Relaxed structures from a DFT study of F on O's site next to interstitial F in ZrO2 (P21/c)

They can include metastable forms and reference structures, such as a clean host or a free molecule. Learned potentials proposed many of the starting structures, and made any amorphous part.

A periodic cell (F2O95Zr48, charge +1, net moment 1 μB), relaxed in HSE06:
145
Lattice="-4.2653 -10.3944 -5.2491 4.2653 -10.3944 5.2491 -11.1837 5.1972 5.2491" pbc="T T T"
Zr -3.37 -10.163 -3.724
O -4.945 -9.055 -2.733
O -4.483 -11.728 -2.505
O -4.47 -6.52 -2.515
O -2.604 -14.694 -1.84
O -7.781 -9.511 -1.832
O -2.601 -9.489 -1.848
O -2.595 -4.294 -1.838
Zr -6.044 -10.624 -1.534
Zr -6.033 -5.356 -1.55
Zr -3.809 -13.215 -1.104
Zr -9.073 -8.075 -1.141
Zr -3.797 -7.998 -1.11
O -7.064 -7.291 -1.129
O -2.098 -17.292 -0.794
O -7.252 -12.1 -0.799
O -2.107 -12.091 -0.786
O -12.379 -6.912 -0.791
O -2.09 -6.901 -0.795
O -0.231 -19.513 -0.108
O -5.388 -14.322 -0.127
O -0.219 -14.316 -0.12
O -10.552 -9.156 -0.12
O -5.381 -9.137 -0.098
O -0.217 -9.13 -0.137
O -10.53 -3.947 -0.124
O -5.338 -3.908 -0.127
O -0.225 -3.935 -0.116
O -4.924 -11.656 0.114
O -10.046 -6.479 0.122
O -4.885 -6.498 0.101
F -7.269 -5.703 0.211
O -8.202 -8.663 0.738
O -3.055 -13.876 0.776
O -3.039 -8.706 0.776
O -13.344 -3.488 0.784
O -3.039 -3.501 0.803
O -8.254 -3.439 0.825
Zr -6.443 -7.663 1.037
Zr -1.347 -17.955 1.101
Zr -6.491 -12.771 1.098
Zr -1.34 -12.776 1.097
Zr -11.657 -7.573 1.118
Zr -1.34 -7.581 1.092
Zr -11.646 -2.366 1.092
Zr -6.496 -2.384 1.1
Zr -1.335 -2.382 1.104
Zr -4.252 -15.361 1.505
Zr 0.907 -15.376 1.525
Zr -9.399 -10.169 1.528
Zr -4.227 -10.19 1.526
Zr 0.906 -10.182 1.534
Zr -9.439 -4.954 1.499
Zr -4.261 -4.981 1.512
Zr 0.897 -4.984 1.525
Zr -4.249 0.214 1.508
O -2.518 -16.428 1.795
O -7.688 -11.269 1.825
O -2.538 -11.297 1.841
O -12.854 -6.092 1.83
O -2.565 -6.111 1.837
O -7.691 -0.891 1.829
O -2.546 -0.892 1.84
F -7.979 -6.496 2.182
O -5.826 -14.256 2.502
O -0.677 -14.267 2.515
O -10.963 -9.054 2.505
O -0.667 -9.065 2.497
O -5.811 -9.047 2.481
O -10.949 -3.877 2.473
O -5.86 -3.887 2.5
O -0.674 -3.87 2.506
O -5.845 1.32 2.5
O -5.355 -16.94 2.744
O -10.504 -11.713 2.745
O -5.366 -11.723 2.744
O -5.491 -6.517 2.705
O -0.222 -6.531 2.738
O -10.51 -1.349 2.742
O -5.367 -1.348 2.74
O -0.213 -11.735 2.751
O -10.545 -6.519 2.754
O -8.635 -14.694 3.422
O -3.488 -14.672 3.377
O -8.618 -9.454 3.393
O -3.497 -9.5 3.416
O 1.662 -9.486 3.419
O -8.608 -4.328 3.353
O -3.519 -4.316 3.41
O -8.643 0.886 3.415
Zr -6.933 -15.811 3.717
Zr -12.08 -10.605 3.725
Zr -6.939 -10.607 3.721
Zr -1.778 -10.615 3.726
Zr -12.097 -5.422 3.729
Zr -1.792 -5.414 3.712
Zr -6.956 -0.251 3.719
Zr -12.071 -0.22 3.725
Zr -6.915 -5.401 3.827
Zr -4.693 -13.199 4.145
Zr -4.7 -8.015 4.144
Zr 0.461 -8.008 4.146
Zr -9.832 -2.839 4.138
Zr -4.688 -2.814 4.148
Zr -9.848 -13.203 4.156
Zr 0.48 -13.204 4.156
Zr -9.83 -7.994 4.165
Zr -9.836 2.378 4.157
O -8.139 -12.082 4.454
O -2.981 -12.106 4.458
O 2.166 -12.082 4.489
O -3.009 -6.892 4.453
O -8.134 -1.729 4.457
O -8.169 -6.825 4.587
O -6.265 -9.119 5.117
O -1.116 -9.123 5.124
O -6.258 -3.94 5.148
O -10.952 -11.653 5.364
O -5.813 -11.651 5.362
O -0.658 -11.649 5.371
O -10.963 -6.462 5.382
O -5.791 -6.46 5.384
O -0.671 -6.456 5.357
O -10.942 -1.274 5.365
O -5.809 -1.274 5.373
O -10.947 3.936 5.374
O -9.071 -8.707 6.037
O -3.939 -8.69 6.025
O -9.057 -3.534 6.012
O -3.935 -3.485 6.042
O -9.083 1.702 6.044
O 1.206 -8.676 6.05
Zr -2.234 -7.575 6.326
Zr -7.38 -7.573 6.382
Zr -7.377 -2.375 6.362
Zr -5.135 -10.175 6.77
Zr -5.121 -4.971 6.798
O -8.572 -11.29 7.085
O -8.591 -6.115 7.143
O -3.419 -6.09 7.084
O -8.579 -0.903 7.084
O -6.697 -9.07 7.761
O -6.7 -3.854 7.765
O -6.24 -6.528 8.006
Zr -7.815 -5.412 8.99

A periodic cell (F2O95Zr48), relaxed in HSE06:
145
Lattice="-4.2653 -10.3944 -5.2491 4.2653 -10.3944 5.2491 -11.1837 5.1972 5.2491" pbc="T T T"
Zr -3.369 -10.169 -3.721
O -4.948 -9.062 -2.734
O -4.479 -11.735 -2.501
O -4.484 -6.523 -2.499
O -2.6 -9.49 -1.851
O -2.605 -14.699 -1.831
O -7.822 -9.627 -1.833
O -2.589 -4.297 -1.835
Zr -6.055 -10.623 -1.534
Zr -6.109 -5.426 -1.459
Zr -8.949 -8.059 -1.157
Zr -3.811 -13.214 -1.096
Zr -3.812 -8.002 -1.11
O -7.114 -7.183 -1.033
O -2.101 -17.286 -0.78
O -7.236 -12.136 -0.808
O -2.105 -12.099 -0.787
O -12.373 -6.907 -0.786
O -2.085 -6.908 -0.798
O -0.231 -19.516 -0.103
O -5.385 -14.328 -0.125
O -0.218 -14.314 -0.124
O -10.532 -9.142 -0.126
O -5.38 -9.135 -0.108
O -0.207 -9.13 -0.147
O -10.533 -3.952 -0.127
O -5.33 -3.899 -0.125
O -0.216 -3.942 -0.115
O -4.927 -11.656 0.118
O -10.013 -6.472 0.121
O -4.856 -6.499 0.113
F -7.128 -5.483 0.612
O -8.18 -8.727 0.72
O -3.067 -13.868 0.804
O -3.033 -8.708 0.774
O -13.342 -3.49 0.788
O -3.037 -3.508 0.803
O -8.324 -3.332 0.855
Zr -6.498 -7.602 0.999
Zr -1.358 -17.948 1.127
Zr -6.494 -12.774 1.096
Zr -1.341 -12.778 1.11
Zr -11.631 -7.574 1.107
Zr -1.341 -7.579 1.086
Zr -11.641 -2.371 1.092
Zr -6.503 -2.382 1.103
Zr -1.337 -2.389 1.103
Zr -4.255 -15.369 1.521
Zr 0.887 -15.375 1.541
Zr -9.403 -10.17 1.516
Zr -4.246 -10.172 1.52
Zr 0.905 -10.183 1.531
Zr -9.388 -4.959 1.483
Zr -4.275 -4.977 1.515
Zr 0.901 -4.984 1.527
Zr -4.249 0.199 1.507
O -2.529 -16.422 1.816
O -7.696 -11.283 1.827
O -2.54 -11.286 1.836
O -12.854 -6.096 1.824
O -2.562 -6.109 1.834
O -7.669 -0.852 1.814
O -2.528 -0.894 1.817
F -8.06 -6.675 2.248
O -0.678 -14.259 2.514
O -5.831 -14.248 2.5
O -10.963 -9.058 2.5
O -0.662 -9.064 2.488
O -5.815 -9.035 2.476
O -10.925 -3.883 2.468
O -5.846 -3.863 2.519
O -0.671 -3.874 2.507
O -5.827 1.332 2.484
O -5.357 -16.932 2.73
O -10.509 -11.72 2.75
O -5.369 -11.714 2.742
O -5.495 -6.504 2.72
O -0.218 -6.533 2.737
O -10.503 -1.351 2.739
O -5.372 -1.351 2.735
O -0.212 -11.727 2.751
O -10.557 -6.522 2.754
O -8.585 -4.352 3.334
O -8.634 -14.699 3.427
O -8.625 -9.456 3.394
O -3.501 -9.498 3.416
O 1.663 -9.48 3.421
O -3.518 -4.323 3.413
O -8.637 0.891 3.417
O -3.537 -14.717 3.453
Zr -6.918 -15.819 3.719
Zr -12.077 -10.607 3.731
Zr -6.942 -10.596 3.713
Zr -1.783 -10.614 3.719
Zr -12.097 -5.426 3.722
Zr -1.792 -5.417 3.711
Zr -12.07 -0.229 3.722
Zr -6.931 -0.222 3.718
Zr -6.909 -5.417 3.832
Zr -4.708 -13.181 4.148
Zr 0.466 -13.217 4.148
Zr -4.708 -8.014 4.135
Zr -9.819 -2.844 4.125
Zr -4.69 -2.818 4.145
Zr -9.846 -13.208 4.161
Zr -9.823 -7.99 4.164
Zr 0.461 -8.006 4.15
Zr -9.83 2.376 4.164
O -2.976 -12.116 4.441
O -3.007 -6.896 4.448
O -8.121 -1.729 4.441
O -8.139 -12.085 4.454
O 2.167 -12.092 4.484
O -8.183 -6.803 4.631
O -6.272 -9.11 5.117
O -1.116 -9.123 5.111
O -6.259 -3.951 5.15
O -10.957 -11.654 5.376
O -0.665 -11.654 5.366
O -5.824 -11.634 5.355
O -10.964 -6.461 5.385
O -5.791 -6.467 5.394
O -0.669 -6.455 5.358
O -10.931 -1.279 5.361
O -5.807 -1.278 5.372
O -10.946 3.93 5.377
O -9.075 -8.712 6.042
O -3.945 -8.682 6.024
O -9.047 -3.542 5.999
O -3.941 -3.49 6.045
O -9.072 1.699 6.047
O 1.196 -8.667 6.066
Zr -2.229 -7.579 6.329
Zr -7.385 -7.576 6.396
Zr -7.375 -2.378 6.356
Zr -5.129 -10.17 6.768
Zr -5.119 -4.975 6.805
O -8.575 -11.297 7.089
O -3.422 -6.095 7.086
O -8.579 -0.912 7.086
O -8.596 -6.115 7.158
O -6.692 -9.073 7.766
O -6.701 -3.857 7.766
O -6.242 -6.531 8.015
Zr -7.819 -5.416 9

A periodic cell (F2O95Zr48, charge -1, net moment 1 μB), relaxed in HSE06:
145
Lattice="-4.2653 -10.3944 -5.2491 4.2653 -10.3944 5.2491 -11.1837 5.1972 5.2491" pbc="T T T"
Zr -3.367 -10.173 -3.71
O -4.955 -9.064 -2.733
O -4.488 -11.74 -2.496
O -4.479 -6.528 -2.502
O -2.605 -14.701 -1.827
O -7.825 -9.651 -1.837
O -2.617 -9.498 -1.831
O -2.592 -4.304 -1.828
Zr -6.061 -10.626 -1.534
Zr -6.111 -5.436 -1.462
Zr -8.953 -8.059 -1.167
Zr -3.806 -13.21 -1.094
Zr -3.813 -8.004 -1.106
O -7.094 -7.211 -1.06
O -2.097 -17.293 -0.789
O -7.235 -12.144 -0.808
O -2.108 -12.099 -0.774
O -12.385 -6.876 -0.775
O -2.081 -6.914 -0.798
O -0.236 -19.515 -0.104
O -5.382 -14.331 -0.13
O -0.221 -14.316 -0.121
O -10.531 -9.163 -0.128
O -5.375 -9.145 -0.106
O -0.22 -9.13 -0.116
O -10.56 -3.916 -0.149
O -5.332 -3.906 -0.123
O -0.214 -3.936 -0.117
O -4.928 -11.66 0.124
O -9.957 -6.552 0.053
O -4.845 -6.505 0.111
F -7.108 -5.512 0.583
O -8.167 -8.752 0.707
O -3.066 -13.865 0.806
O -3.038 -8.702 0.789
O -13.351 -3.487 0.795
O -3.04 -3.509 0.804
O -8.332 -3.311 0.856
Zr -6.499 -7.608 0.99
Zr -1.356 -17.953 1.124
Zr -6.493 -12.778 1.099
Zr -1.341 -12.776 1.113
Zr -1.338 -7.578 1.089
Zr -11.599 -7.527 1.096
Zr -11.627 -2.389 1.101
Zr -6.532 -2.392 1.101
Zr -1.338 -2.392 1.101
Zr -4.253 -15.372 1.516
Zr 0.891 -15.382 1.546
Zr -9.405 -10.17 1.512
Zr -4.248 -10.174 1.527
Zr 0.899 -10.18 1.537
Zr -9.411 -5.02 1.5
Zr -4.285 -4.982 1.516
Zr 0.913 -4.97 1.52
Zr -4.254 0.192 1.508
O -2.521 -16.421 1.803
O -7.699 -11.295 1.831
O -2.538 -11.282 1.839
O -2.563 -6.104 1.832
O -2.528 -0.897 1.808
O -7.666 -0.835 1.81
O -12.88 -6.1 1.856
F -8.048 -6.723 2.249
O -5.828 -14.257 2.492
O -0.675 -14.261 2.517
O -10.955 -9.06 2.499
O -0.666 -9.061 2.502
O -5.815 -9.036 2.477
O -10.977 -3.863 2.517
O -5.856 -3.865 2.521
O -0.668 -3.875 2.503
O -5.829 1.334 2.481
O -5.352 -16.931 2.703
O -5.371 -11.719 2.746
O -5.494 -6.502 2.712
O -0.216 -6.534 2.734
O -5.377 -1.355 2.739
O -10.494 -1.34 2.738
O -10.511 -11.726 2.75
O -0.214 -11.728 2.755
O -10.553 -6.539 2.775
O -8.633 -14.694 3.423
O -3.53 -14.728 3.444
O -8.623 -9.464 3.395
O -3.506 -9.5 3.425
O 1.655 -9.492 3.436
O -8.622 -4.361 3.411
O -3.519 -4.322 3.409
O -8.633 0.9 3.419
Zr -6.904 -15.812 3.726
Zr -12.072 -10.605 3.728
Zr -6.942 -10.605 3.718
Zr -1.785 -10.616 3.726
Zr -12.092 -5.417 3.724
Zr -1.791 -5.416 3.704
Zr -12.068 -0.231 3.72
Zr -6.932 -0.225 3.722
Zr -6.937 -5.406 3.819
Zr -4.717 -8.006 4.132
Zr -9.83 -2.85 4.127
Zr -4.696 -2.822 4.146
Zr -9.842 -13.21 4.165
Zr -4.708 -13.201 4.165
Zr 0.461 -13.221 4.152
Zr -9.825 -8.001 4.165
Zr 0.458 -8.005 4.151
Zr -9.822 2.381 4.173
O -2.972 -12.119 4.435
O -3.009 -6.892 4.444
O -8.119 -1.729 4.442
O -8.146 -12.081 4.461
O 2.168 -12.101 4.477
O -8.184 -6.817 4.631
O -6.275 -9.106 5.116
O -1.12 -9.123 5.115
O -6.266 -3.951 5.152
O -0.668 -6.456 5.346
O -10.959 -11.653 5.375
O -0.665 -11.657 5.366
O -5.828 -11.622 5.358
O -10.965 -6.461 5.393
O -5.795 -6.464 5.389
O -10.937 -1.267 5.363
O -5.8 -1.288 5.375
O -10.951 3.934 5.379
O -3.952 -8.673 6.024
O -9.066 -3.517 6.032
O -3.939 -3.499 6.041
O -9.068 1.715 6.049
O -9.075 -8.716 6.051
O 1.191 -8.665 6.07
Zr -2.232 -7.576 6.326
Zr -7.385 -7.573 6.394
Zr -7.377 -2.381 6.358
Zr -5.133 -10.166 6.768
Zr -5.121 -4.978 6.805
O -8.573 -11.302 7.093
O -3.426 -6.099 7.092
O -8.572 -0.899 7.082
O -8.593 -6.107 7.154
O -6.693 -9.07 7.767
O -6.705 -3.86 7.767
O -6.243 -6.53 8.016
Zr -7.819 -5.416 9.002

A periodic cell (F2O95Zr48, charge +1, net moment 1 μB), relaxed in DD-r2SCAN (20.6% exact exchange):
145
Lattice="-4.2734 -10.3983 -5.2344 4.2734 -10.3983 5.2344 -11.1317 5.1992 5.2344" pbc="T T T"
Zr -3.377 -10.173 -3.713
O -4.95 -9.055 -2.719
O -4.474 -11.734 -2.503
O -4.463 -6.524 -2.511
O -2.621 -14.724 -1.814
O -7.784 -9.537 -1.811
O -2.62 -9.518 -1.822
O -2.613 -4.321 -1.81
Zr -6.035 -10.622 -1.53
Zr -6.022 -5.35 -1.543
Zr -3.804 -13.214 -1.101
Zr -9.057 -8.077 -1.139
Zr -3.793 -7.998 -1.107
O -7.041 -7.297 -1.141
O -2.078 -17.322 -0.812
O -7.219 -12.13 -0.817
O -2.086 -12.12 -0.806
O -12.329 -6.941 -0.81
O -2.072 -6.928 -0.812
O -0.238 -19.523 -0.1
O -5.381 -14.33 -0.121
O -0.225 -14.323 -0.114
O -10.531 -9.162 -0.113
O -5.376 -9.141 -0.094
O -0.225 -9.135 -0.131
O -10.504 -3.953 -0.118
O -5.332 -3.912 -0.121
O -0.233 -3.94 -0.109
O -4.904 -11.657 0.107
O -10.011 -6.483 0.117
O -4.874 -6.496 0.096
F -7.263 -5.711 0.218
O -8.187 -8.65 0.744
O -3.062 -13.858 0.792
O -3.047 -8.685 0.796
O -13.319 -3.467 0.803
O -3.047 -3.477 0.824
O -8.234 -3.43 0.834
Zr -6.426 -7.665 1.041
Zr -1.339 -17.967 1.099
Zr -6.468 -12.782 1.094
Zr -1.332 -12.786 1.093
Zr -11.619 -7.582 1.116
Zr -1.331 -7.589 1.089
Zr -11.605 -2.376 1.09
Zr -6.471 -2.391 1.096
Zr -1.326 -2.388 1.102
Zr -4.235 -15.372 1.5
Zr 0.909 -15.388 1.522
Zr -9.367 -10.178 1.523
Zr -4.213 -10.198 1.521
Zr 0.907 -10.192 1.531
Zr -9.397 -4.967 1.492
Zr -4.246 -4.988 1.509
Zr 0.898 -4.992 1.521
Zr -4.232 0.209 1.504
O -2.489 -16.413 1.771
O -7.643 -11.252 1.8
O -2.507 -11.276 1.815
O -12.793 -6.069 1.803
O -2.535 -6.09 1.812
O -7.648 -0.873 1.805
O -2.514 -0.867 1.812
F -7.947 -6.504 2.184
O -5.807 -14.26 2.5
O -0.672 -14.269 2.514
O -10.928 -9.057 2.504
O -0.663 -9.067 2.496
O -5.794 -9.047 2.481
O -10.911 -3.882 2.471
O -5.844 -3.89 2.498
O -0.671 -3.869 2.506
O -5.829 1.321 2.499
O -5.321 -16.95 2.73
O -10.455 -11.719 2.732
O -5.333 -11.73 2.729
O -0.196 -11.742 2.738
O -10.498 -6.526 2.741
O -5.459 -6.52 2.693
O -0.205 -6.536 2.724
O -10.462 -1.354 2.728
O -5.334 -1.353 2.726
O -8.614 -14.725 3.435
O -3.481 -14.698 3.381
O -8.592 -9.473 3.399
O -3.493 -9.528 3.427
O 1.652 -9.514 3.432
O -8.581 -4.348 3.356
O -3.516 -4.344 3.422
O -8.623 0.86 3.427
Zr -6.898 -15.814 3.708
Zr -12.03 -10.603 3.716
Zr -6.902 -10.607 3.711
Zr -1.759 -10.614 3.716
Zr -12.045 -5.418 3.718
Zr -1.772 -5.412 3.703
Zr -12.022 -0.217 3.715
Zr -6.922 -0.248 3.709
Zr -6.88 -5.402 3.819
Zr -9.805 -13.203 4.145
Zr -4.665 -13.201 4.131
Zr 0.493 -13.203 4.144
Zr -4.673 -8.015 4.134
Zr 0.473 -8.006 4.135
Zr -9.789 -2.837 4.125
Zr -4.661 -2.811 4.137
Zr -9.793 2.382 4.146
Zr -9.787 -7.991 4.154
O -8.082 -12.11 4.422
O -2.94 -12.133 4.425
O -2.967 -6.92 4.421
O -8.076 -1.755 4.425
O 2.195 -12.113 4.457
O -8.118 -6.844 4.57
O -6.236 -9.125 5.11
O -1.102 -9.13 5.116
O -6.227 -3.944 5.142
O -10.893 -11.655 5.344
O -5.767 -11.656 5.341
O -0.629 -11.653 5.349
O -0.642 -6.457 5.336
O -10.883 -1.274 5.344
O -10.905 -6.461 5.362
O -5.745 -6.462 5.365
O -5.764 -1.273 5.352
O -10.888 3.939 5.354
O -9.039 -8.69 6.043
O -3.922 -8.672 6.029
O -9.023 -3.516 6.014
O -3.918 -3.464 6.046
O -9.053 1.726 6.049
O 1.206 -8.654 6.054
Zr -2.203 -7.584 6.309
Zr -7.33 -2.382 6.345
Zr -7.333 -7.582 6.369
Zr -5.097 -10.186 6.752
Zr -5.082 -4.979 6.78
O -8.503 -11.274 7.046
O -3.365 -6.069 7.045
O -8.51 -0.882 7.045
O -8.524 -6.095 7.109
O -6.655 -9.073 7.747
O -6.659 -3.854 7.751
O -6.184 -6.533 7.98
Zr -7.757 -5.409 8.968

A periodic cell (F2O95Zr48), relaxed in DD-r2SCAN (20.6% exact exchange):
145
Lattice="-4.2734 -10.3983 -5.2344 4.2734 -10.3983 5.2344 -11.1317 5.1992 5.2344" pbc="T T T"
Zr -3.376 -10.177 -3.712
O -4.951 -9.062 -2.721
O -4.47 -11.74 -2.501
O -4.476 -6.526 -2.496
O -2.62 -14.725 -1.809
O -7.822 -9.647 -1.812
O -2.617 -9.513 -1.827
O -2.606 -4.32 -1.81
Zr -6.045 -10.619 -1.53
Zr -6.099 -5.419 -1.458
Zr -8.928 -8.055 -1.156
Zr -3.806 -13.211 -1.095
Zr -3.807 -8 -1.108
O -7.089 -7.19 -1.042
O -2.083 -17.313 -0.795
O -7.204 -12.162 -0.828
O -2.087 -12.123 -0.805
O -12.326 -6.931 -0.804
O -2.07 -6.93 -0.814
O -0.239 -19.522 -0.096
O -5.378 -14.335 -0.12
O -0.224 -14.319 -0.12
O -10.51 -9.146 -0.122
O -5.372 -9.139 -0.103
O -0.215 -9.133 -0.141
O -10.506 -3.957 -0.121
O -5.326 -3.903 -0.119
O -0.224 -3.944 -0.108
O -4.907 -11.656 0.111
O -9.975 -6.476 0.113
O -4.848 -6.493 0.109
F -7.14 -5.484 0.611
O -8.165 -8.716 0.724
O -3.072 -13.849 0.818
O -3.04 -8.686 0.792
O -13.315 -3.47 0.804
O -3.045 -3.483 0.822
O -8.307 -3.318 0.865
Zr -6.479 -7.609 1
Zr -1.351 -17.959 1.124
Zr -6.471 -12.783 1.091
Zr -1.333 -12.787 1.105
Zr -11.593 -7.581 1.102
Zr -1.331 -7.586 1.081
Zr -11.6 -2.379 1.09
Zr -6.481 -2.389 1.097
Zr -1.329 -2.393 1.1
Zr -4.24 -15.378 1.514
Zr 0.889 -15.385 1.537
Zr -9.373 -10.177 1.509
Zr -4.231 -10.18 1.515
Zr 0.906 -10.191 1.527
Zr -9.342 -4.972 1.474
Zr -4.258 -4.983 1.511
Zr 0.903 -4.99 1.521
Zr -4.234 0.195 1.501
O -2.501 -16.407 1.792
O -7.653 -11.266 1.803
O -2.51 -11.267 1.81
O -12.795 -6.076 1.798
O -2.533 -6.087 1.809
O -2.497 -0.867 1.79
O -7.625 -0.83 1.788
F -8.028 -6.687 2.251
O -0.676 -14.263 2.514
O -5.814 -14.25 2.497
O -10.928 -9.059 2.497
O -0.659 -9.065 2.486
O -5.798 -9.035 2.474
O -10.888 -3.884 2.466
O -5.832 -3.866 2.514
O -0.667 -3.873 2.505
O -5.808 1.335 2.481
O -5.326 -16.938 2.714
O -10.461 -11.724 2.736
O -5.338 -11.719 2.727
O -0.196 -11.734 2.737
O -10.51 -6.524 2.738
O -5.467 -6.507 2.704
O -0.201 -6.537 2.722
O -10.456 -1.353 2.724
O -5.34 -1.355 2.719
O -8.556 -4.368 3.333
O -8.612 -14.725 3.436
O -8.598 -9.471 3.397
O -3.497 -9.525 3.426
O 1.654 -9.504 3.432
O -3.515 -4.35 3.425
O -8.615 0.869 3.425
O -3.531 -14.741 3.455
Zr -6.883 -15.819 3.708
Zr -12.027 -10.605 3.721
Zr -6.907 -10.594 3.702
Zr -1.764 -10.613 3.708
Zr -12.045 -5.42 3.709
Zr -1.773 -5.413 3.701
Zr -12.021 -0.224 3.711
Zr -6.896 -0.217 3.706
Zr -6.874 -5.416 3.822
Zr -9.804 -13.206 4.149
Zr -4.68 -13.181 4.134
Zr 0.477 -13.216 4.137
Zr -4.681 -8.011 4.123
Zr 0.473 -8.002 4.138
Zr -9.776 -2.84 4.109
Zr -4.663 -2.814 4.132
Zr -9.779 -7.984 4.151
Zr -9.787 2.382 4.152
O -8.084 -12.109 4.423
O -2.936 -12.143 4.407
O -2.965 -6.922 4.414
O -8.065 -1.75 4.409
O 2.193 -12.119 4.453
O -8.134 -6.815 4.617
O -6.243 -9.114 5.108
O -1.101 -9.128 5.102
O -6.228 -3.954 5.142
O -0.637 -11.656 5.343
O -5.78 -11.636 5.333
O -0.641 -6.454 5.335
O -10.872 -1.278 5.338
O -5.763 -1.275 5.349
O -10.9 -11.655 5.355
O -10.907 -6.459 5.363
O -5.746 -6.468 5.373
O -10.888 3.935 5.356
O -9.041 -8.696 6.044
O -3.928 -8.663 6.026
O -9.011 -3.526 5.995
O -3.923 -3.468 6.046
O -9.039 1.721 6.047
O 1.197 -8.646 6.069
Zr -2.198 -7.586 6.311
Zr -7.328 -2.384 6.338
Zr -7.338 -7.582 6.381
Zr -5.09 -10.179 6.748
Zr -5.081 -4.98 6.785
O -3.369 -6.073 7.046
O -8.513 -0.892 7.048
O -8.508 -11.282 7.052
O -8.531 -6.097 7.127
O -6.65 -9.075 7.751
O -6.661 -3.855 7.751
O -6.186 -6.534 7.987
Zr -7.762 -5.412 8.977

A periodic cell (F2O95Zr48, charge -1, net moment 1 μB), relaxed in DD-r2SCAN (20.6% exact exchange):
145
Lattice="-4.2734 -10.3983 -5.2344 4.2734 -10.3983 5.2344 -11.1317 5.1992 5.2344" pbc="T T T"
Zr -3.374 -10.18 -3.705
O -4.956 -9.065 -2.723
O -4.477 -11.744 -2.5
O -4.471 -6.533 -2.503
O -2.622 -14.727 -1.805
O -7.827 -9.671 -1.816
O -2.632 -9.526 -1.812
O -2.611 -4.33 -1.802
Zr -6.05 -10.621 -1.533
Zr -6.099 -5.429 -1.464
Zr -8.933 -8.052 -1.166
Zr -3.8 -13.206 -1.094
Zr -3.806 -8.004 -1.108
O -7.072 -7.217 -1.076
O -2.08 -17.321 -0.807
O -7.201 -12.171 -0.832
O -2.087 -12.124 -0.798
O -12.347 -6.899 -0.794
O -2.064 -6.939 -0.817
O -0.243 -19.522 -0.098
O -5.374 -14.336 -0.127
O -0.226 -14.321 -0.119
O -10.512 -9.165 -0.125
O -5.367 -9.149 -0.105
O -0.231 -9.134 -0.109
O -10.528 -3.923 -0.147
O -5.327 -3.908 -0.119
O -0.223 -3.938 -0.112
O -4.908 -11.66 0.114
O -9.959 -6.552 0.055
O -4.836 -6.5 0.101
F -7.114 -5.52 0.573
O -8.154 -8.739 0.707
O -3.072 -13.844 0.82
O -3.046 -8.679 0.804
O -13.323 -3.468 0.81
O -3.05 -3.481 0.824
O -8.307 -3.283 0.87
Zr -6.476 -7.615 0.987
Zr -1.349 -17.963 1.121
Zr -6.469 -12.787 1.093
Zr -1.331 -12.784 1.104
Zr -1.332 -7.585 1.085
Zr -11.57 -7.549 1.094
Zr -11.581 -2.401 1.098
Zr -6.502 -2.393 1.094
Zr -1.331 -2.396 1.095
Zr -4.237 -15.379 1.508
Zr 0.894 -15.393 1.539
Zr -9.373 -10.179 1.502
Zr -4.232 -10.183 1.52
Zr 0.901 -10.186 1.532
Zr -9.325 -5.026 1.508
Zr -4.27 -4.988 1.51
Zr 0.911 -4.98 1.516
Zr -4.238 0.192 1.501
O -2.492 -16.402 1.776
O -7.654 -11.277 1.804
O -2.507 -11.26 1.809
O -12.811 -6.08 1.818
O -2.533 -6.079 1.803
O -2.495 -0.865 1.777
O -7.617 -0.806 1.779
F -8.019 -6.747 2.251
O -5.809 -14.258 2.486
O -0.673 -14.265 2.513
O -10.924 -9.066 2.491
O -0.664 -9.06 2.5
O -5.799 -9.037 2.472
O -10.938 -3.859 2.518
O -5.84 -3.864 2.516
O -0.665 -3.872 2.5
O -5.81 1.341 2.479
O -5.32 -16.935 2.691
O -10.462 -11.731 2.734
O -5.338 -11.725 2.73
O -0.197 -11.735 2.737
O -5.465 -6.505 2.688
O -0.2 -6.536 2.719
O -5.343 -1.356 2.721
O -10.445 -1.338 2.722
O -10.515 -6.55 2.758
O -8.611 -14.72 3.43
O -3.524 -14.75 3.445
O -8.599 -9.481 3.396
O -3.503 -9.526 3.433
O -8.604 -4.379 3.446
O -3.518 -4.349 3.42
O -8.613 0.879 3.424
O 1.642 -9.521 3.452
Zr -6.869 -15.813 3.716
Zr -12.023 -10.603 3.716
Zr -6.907 -10.603 3.705
Zr -1.767 -10.612 3.712
Zr -12.033 -5.41 3.707
Zr -1.773 -5.41 3.693
Zr -12.02 -0.225 3.707
Zr -6.898 -0.219 3.708
Zr -6.907 -5.4 3.805
Zr 0.471 -13.219 4.138
Zr -4.692 -8.001 4.117
Zr 0.469 -8.001 4.139
Zr -9.792 -2.839 4.117
Zr -4.67 -2.816 4.132
Zr -9.798 -13.208 4.151
Zr -4.679 -13.199 4.151
Zr -9.779 -7.994 4.151
Zr -9.783 2.386 4.155
O -8.09 -12.106 4.427
O -2.928 -12.145 4.398
O 2.198 -12.133 4.44
O -2.966 -6.919 4.406
O -8.063 -1.747 4.409
O -8.133 -6.835 4.614
O -6.247 -9.11 5.105
O -1.106 -9.127 5.106
O -6.235 -3.951 5.145
O -0.632 -11.656 5.339
O -5.782 -11.624 5.334
O -0.641 -6.454 5.324
O -10.881 -1.265 5.34
O -5.756 -1.283 5.35
O -10.901 -11.654 5.352
O -10.904 -6.458 5.37
O -5.748 -6.464 5.364
O -10.894 3.939 5.356
O -3.936 -8.649 6.024
O -9.038 -3.487 6.042
O -3.92 -3.475 6.04
O -9.034 1.73 6.045
O -9.042 -8.697 6.055
O 1.19 -8.639 6.074
Zr -2.202 -7.582 6.307
Zr -7.331 -2.385 6.339
Zr -7.338 -7.578 6.377
Zr -5.093 -10.174 6.745
Zr -5.083 -4.982 6.783
O -3.371 -6.074 7.049
O -8.506 -0.875 7.043
O -8.506 -11.287 7.053
O -8.526 -6.082 7.117
O -6.652 -9.071 7.75
O -6.664 -3.858 7.752
O -6.188 -6.533 7.985
Zr -7.763 -5.411 8.977
